Relaxed structures: Rh(111) on ZrO2(101) (tetragonal zirconia structure)

The metal film is strained to fit the substrate, and the learned potential PET-MAD placed it. DFT then relaxed the substrate's upper half and the film's two nearest planes, with the rest of the film rigid.

The substrate's slab alone (24 O and 12 Zr atoms), relaxed in r2SCAN+rVV10:
36
Lattice="0 -7.187 0 6.3211 -3.5935 0 0 0 27.1802" pbc="T T F"
O 5.3 -8.796 5.5
O 5.3 -5.202 5.5
O 1.806 -7.143 5.751
O 1.806 -3.549 5.751
Zr 0.832 -5.314 6.36
Zr 0.832 -1.721 6.36
Zr 4.074 -7.261 6.455
Zr 4.074 -3.667 6.455
O 3.239 -8.99 7.049
O 3.239 -5.397 7.049
O 5.955 -7.078 7.276
O 5.955 -3.484 7.276
O 1.065 -5.293 8.438
O 1.065 -1.7 8.438
O 3.822 -7.187 8.737
O 3.822 -3.594 8.737
Zr 6.129 -7.187 9.327
Zr 2.968 -5.39 9.327
Zr 6.129 -3.594 9.327
Zr 2.968 -1.797 9.327
O 5.237 -8.98 9.935
O 5.237 -5.387 9.935
O 1.702 -7.09 10.213
O 1.702 -3.496 10.213
O 3.123 -8.877 11.379
O 3.123 -5.284 11.379
O 5.86 -7.188 11.605
O 5.86 -3.595 11.605
Zr 5.006 -9.043 12.194
Zr 5.006 -5.45 12.194
Zr 1.926 -7.122 12.296
Zr 1.926 -3.528 12.296
O 0.958 -5.35 12.909
O 0.958 -1.756 12.909
O 3.789 -7.02 13.143
O 3.789 -3.426 13.143

The strained film alone (28 Rh atoms), relaxed in r2SCAN+rVV10:
28
Lattice="0 -7.187 0 6.3211 -3.5935 0 0 0 27.1802" pbc="T T F"
Rh 6.235 -8.426 15.503
Rh 3.526 -7.913 15.503
Rh 0.817 -7.399 15.503
Rh 5.332 -5.859 15.503
Rh 2.623 -5.346 15.503
Rh 4.429 -3.292 15.503
Rh 1.72 -2.779 15.503
Rh 5.929 -9.974 17.63
Rh 5.026 -7.407 17.63
Rh 2.317 -6.894 17.63
Rh 4.122 -4.841 17.63
Rh 1.413 -4.327 17.63
Rh 3.22 -2.274 17.63
Rh 0.51 -1.76 17.63
Rh 4.722 -8.955 19.742
Rh 3.819 -6.389 19.742
Rh 1.11 -5.875 19.742
Rh 5.625 -4.335 19.742
Rh 2.916 -3.822 19.742
Rh 0.207 -3.308 19.742
Rh 2.013 -1.255 19.742
Rh 6.228 -8.442 21.93
Rh 3.518 -7.929 21.93
Rh 0.809 -7.415 21.93
Rh 5.324 -5.875 21.93
Rh 2.615 -5.362 21.93
Rh 4.421 -3.308 21.93
Rh 1.712 -2.795 21.93
